Relaxed surfaces of K2Mg2Si2O7 (P-31m)

Miller indices refer to the conventional cell with roughly a = 5.1 Å, c = 6.7 Å. A slab's termination, or an adsorbate's site, needn't be the most stable one. Unless it was free, the lattice is the bulk crystal's, which may come from another functional.

A (10-11) slab (6 K, 6 Mg, 21 O and 6 Si atoms), relaxed in r2SCAN with the first 13 atoms held:
39
Lattice="5.0795 0 0 2.5398 7.9243 0 0 0 27.4849" pbc="T T F"
O 1.751 4.03 12.387
K 2.54 1.412 12.523
O 6.042 6.774 12.575
Si 2.54 7.111 12.801
Mg 5.08 4.967 13.133
O 5.08 0.598 13.742
O 3.329 6.015 13.712
O 4.291 3.105 13.773
Mg 2.54 4.153 14.352
Si 5.08 2.009 14.684
O 1.578 2.347 14.91
K 5.08 7.709 14.962
O 5.868 5.09 15.098
K 5.366 2.429 6.965
O 3.001 1.993 7.685
O 0.889 1.001 8.971
Si 2.423 1.531 9.083
Mg 2.417 7.473 9.729
O 3.207 0.327 9.92
O 6.827 5.561 10.076
O 2.46 2.877 10.171
Mg 5.104 6.515 10.835
K 5.034 2.419 11.013
Si 2.499 4.381 10.951
O 4.066 4.813 11.183
O 3.352 7.525 11.46
O 4.268 1.596 16.025
O 3.553 4.308 16.301
Si 5.12 4.739 16.534
K 2.586 6.702 16.472
Mg 2.515 2.606 16.65
O 5.159 6.244 17.314
O 5.872 3.56 17.409
O 1.873 0.87 17.564
Mg 5.203 1.648 17.756
Si 5.196 7.59 18.401
O 4.191 0.196 18.514
O 4.618 7.128 19.8
K 2.253 6.692 20.52

A (10-10) slab (6 K, 6 Mg, 21 O and 6 Si atoms), relaxed in r2SCAN:
39
Lattice="5.0795 0 0 0 6.5911 0 0 0 27.2906" pbc="T T F"
K 0 0 7.372
O 1.529 1.996 7.909
O 3.551 4.595 7.909
Mg 0 3.296 8.129
Si 2.429 1.666 9.217
O 4.009 2.083 9.188
O 1.071 4.508 9.188
Si 2.65 4.925 9.217
O 2.54 0 9.352
K 0 0 10.562
O 1.697 2.13 10.612
O 3.383 4.461 10.612
Mg 0 3.296 10.835
K 2.54 0 12.155
Mg 2.54 3.296 12.176
O 4.276 2.091 12.284
O 0.804 4.5 12.284
O 0 0 13.645
Si 5.075 1.682 13.645
O 1.566 2.111 13.645
O 3.514 4.48 13.645
Si 0.005 4.909 13.645
O 4.276 2.091 15.006
O 0.804 4.5 15.006
K 2.54 0 15.136
Mg 2.54 3.296 15.114
Mg 0 3.296 16.456
K 0 0 16.729
O 1.697 2.13 16.679
O 3.383 4.461 16.679
O 2.54 0 17.939
Si 2.429 1.666 18.074
O 4.009 2.083 18.102
O 1.071 4.508 18.102
Si 2.65 4.925 18.074
Mg 0 3.296 19.162
O 1.529 1.996 19.382
O 3.551 4.595 19.382
K 0 0 19.919

A (20-21) slab (10 K, 10 Mg, 35 O and 10 Si atoms), relaxed in r2SCAN:
65
Lattice="5.0795 0 0 2.5398 13.8968 0 0 0 27.8286" pbc="T T F"
K 5.414 3.847 7.019
O 3.075 3.3 7.776
O 0.916 2.491 9.14
O 1.336 6.941 9.103
Si 2.419 3.099 9.196
Mg 4.964 8.146 9.654
O 3.534 9.566 9.913
O 2.345 4.614 9.982
K 5.231 11.576 10.021
Si 2.255 6.29 10.244
Mg 4.981 1.413 10.325
O 3.217 2.166 10.32
O 3.792 6.796 10.435
K 4.908 4.502 10.645
O 6.104 9.083 11.052
O 6.861 13.557 11.088
Si 2.601 9.49 11.228
Mg 2.595 0.842 11.705
O 1.524 6.374 11.733
O 2.496 11.085 11.809
O 0.827 1.902 12.003
Si 2.572 12.687 12.249
Mg 4.953 7.451 12.274
O 4.159 13.088 12.295
K 2.481 3.947 12.493
O 3.291 8.672 12.488
K 5.097 10.651 13.101
O 3.569 1.457 13.303
O 4.156 5.886 13.3
Si 5.136 1.872 13.437
Mg 2.411 7.066 13.46
O 6.913 12.723 13.711
O 5.08 3.467 13.914
O 5.786 8.108 14.118
Si 5.023 5.062 14.392
Mg 5.208 13.765 14.369
O 0.923 1.049 14.528
O 1.51 5.477 14.525
K 2.523 10.18 14.727
K 2.598 2.987 15.336
O 4.329 12.159 15.341
O 3.46 7.743 15.534
Si 5.047 8.144 15.58
Mg 2.666 13.38 15.555
O 4.252 5.033 15.826
O 5.123 9.746 16.019
O 3.556 0.56 16.096
Mg 2.485 6.093 16.124
Si 5.018 11.342 16.6
O 5.837 7.275 16.74
O 6.595 11.748 16.777
K 5.251 2.432 17.184
O 1.287 0.138 17.393
O 1.863 4.769 17.509
Mg 5.178 5.522 17.503
Si 2.825 0.644 17.585
O 2.734 2.321 17.846
K 2.388 9.255 17.807
O 4.086 11.265 17.916
Mg 2.655 12.685 18.175
Si 2.661 3.835 18.632
O 4.164 4.444 18.688
O 6.284 13.89 18.726
O 2.005 3.635 20.053
K 4.745 3.087 20.81

A (10-12) slab (16 K, 16 Mg, 56 O and 16 Si atoms), relaxed in r2SCAN:
104
Lattice="10.159 0 0 0 10.993 0 0 0 26.11" pbc="T T F"
K 7.917 10.284 7.526
O 0.104 0.078 7.752
K 2.531 10.383 7.79
O 8.02 7.668 8.087
O 3.029 7.661 8.158
O 4.346 2.566 8.556
O 9.484 2.552 8.667
O 0.88 6.103 8.78
O 5.943 6.109 8.808
Mg 4.969 4.497 8.9
Mg 10.076 4.456 8.912
Si 0.06 1.085 8.999
Si 7.488 6.524 9.041
K 5.225 8.677 9.038
Si 2.408 6.53 9.073
K 0.063 8.714 9.054
O 6.702 1.345 9.261
O 3.189 5.067 9.339
O 8.279 5.075 9.289
Si 5.119 1.439 9.378
O 1.625 1.408 9.479
Mg 7.783 3.089 9.63
Mg 2.524 3.15 9.71
O 4.319 0.219 9.998
O 9.405 0.31 10.234
O 5.898 3.69 10.518
O 7.542 7.226 10.61
O 0.802 3.851 10.652
O 2.426 7.208 10.65
Mg 7.68 0.647 11.225
Mg 2.496 0.678 11.207
O 1.719 9.757 11.213
O 6.789 9.76 11.202
O 3.57 2.659 11.339
K 5.03 6.481 11.296
K 10.108 6.474 11.272
O 8.577 2.719 11.412
Si 0 2.919 11.725
Si 5.124 2.919 11.736
Si 2.494 8.441 11.791
Si 7.582 8.446 11.765
O 5.885 1.525 12.063
O 4.076 8.714 12.098
O 9.158 8.731 12.089
Mg 10.153 10.582 12.061
O 0.813 1.61 12.21
K 2.506 5.181 12.243
K 7.589 5.17 12.193
Mg 5.104 10.496 12.165
O 5.136 3.943 13.025
O 1.72 7.701 13.049
O 6.812 7.699 13.008
O 3.359 0.203 13.061
O 8.427 0.205 13.102
O 10.102 3.96 13.085
K 2.573 2.723 13.867
K 7.649 2.734 13.917
O 4.266 6.293 13.9
Mg 10.135 8.401 13.945
O 9.354 6.379 14.047
Mg 5.085 8.315 14.049
O 1.004 10.183 14.012
O 6.08 10.166 14.021
Si 2.586 10.456 14.319
Si 7.657 10.451 14.345
Si 5.08 4.985 14.385
Si 10.114 4.985 14.374
O 6.661 5.185 14.698
K 0.05 1.423 14.814
K 5.13 1.43 14.838
O 1.51 5.244 14.771
Mg 2.584 7.226 14.903
Mg 7.558 7.257 14.885
O 3.36 9.14 14.897
O 8.45 9.137 14.908
O 2.653 0.695 15.46
O 7.697 0.678 15.5
O 4.277 4.053 15.458
O 9.341 4.213 15.592
O 5.833 7.594 15.876
O 0.761 7.684 16.112
Mg 2.556 4.754 16.4
Mg 7.456 4.814 16.48
O 3.455 6.496 16.631
Si 10.119 6.464 16.732
O 1.89 2.837 16.771
O 6.959 2.828 16.821
O 8.536 6.559 16.849
Si 2.671 1.374 17.037
Si 7.75 1.38 17.069
Si 5.02 6.819 17.111
K 5.017 10.183 17.056
K 10.013 10.22 17.072
Mg 0.111 3.407 17.21
Mg 5.162 3.448 17.198
O 4.2 1.8 17.33
O 9.295 1.795 17.302
O 5.755 5.352 17.443
O 0.734 5.337 17.554
O 2.051 0.242 17.953
O 7.219 0.236 18.023
K 2.548 8.514 18.32
O 4.975 7.826 18.358
K 7.321 8.613 18.584
